Computed properties of Sr3Zn2O5 (Immm)

Sr3Zn2O5 was modelled from Sr3Cu2O5 (Immm; itself a constructed crystal) by replacing Cu by Zn.

How was it computed?
r2SCAN: meta-GGA DFT, gave the structure
HSE06: hybrid DFT, relaxed for itself
PBEsol: plane-wave DFT, relaxed for itself
MACE-MPA-0: machine-learned potential, relaxed for itself

Computing times, on virtual CPUs of a shared AMD EPYC server
Method | k-points | One run
r2SCAN | 10×10×10 | 2.5 min on 1 CPU
PBEsol | 10×10×10 | 1.8 min on 1 CPU
r2SCAN (second run) | 10×10×10 | 90 s on 1 CPU
HISS | 10×10×10 | 47 s on 16 CPUs
HSE06 | 10×10×10 | 52 s on 16 CPUs
MACE-MPA-0 | n/a | under 1 s on 1 CPU
One run is the wall time to compute the 10-atom cell from scratch, at fixed geometry with those k-points, plus any analysis of its bands, orbitals and charges, which differs between methods.

A machine-learned potential finds that this structure, once disturbed, distorts and gains at least 6 meV per atom.

Where are the atoms?
The crystal is orthorhombic (Immm). Its primitive cell in POSCAR format:
Sr3Zn2O5
1.0
-3.4412 0 0
0 4.0049 0
1.7206 -2.0024 -10.4947
O Zn Sr
5 2 3
Direct
0.5 0.5 0
0.6928 0.6928 0.3855
0.3072 0.3072 0.6145
0.404 0.904 0.8079
0.596 0.096 0.1921
0.5967 0.5967 0.1934
0.4033 0.4033 0.8066
0 0 0
0.812 0.812 0.624
0.188 0.188 0.376

Zn has 4 O at 2.00 to 2.03 Å.

What is known of its stability?
At 0 K, r2SCAN finds it unstable, with imaginary vibration at the zone centre (down to 157i cm⁻¹).

What does the calculation predict?
Property | r2SCAN | HSE06 | PBEsol | MACE-MPA-0
Band gap (eV) | 0.60 | 1.55 | 0.20 | n/a
Formation energy (eV/atom) | −2.334 | −2.143 | −2.179 | −2.252
Volume per atom (Å³) | 14.46 | 14.50 | 14.22 | 14.81
Bulk modulus (GPa) | n/a | n/a | 104 | 97
Harmonic-mean electron mass (m_e) | 0.368 | 0.365 | n/a | n/a
Shear modulus (GPa) | n/a | n/a | 52 | 50

In r2SCAN the gap is indirect; the valence edge is mainly O p. The hybrid HISS in a DFT program disagrees on the band gap, giving 2.17 eV.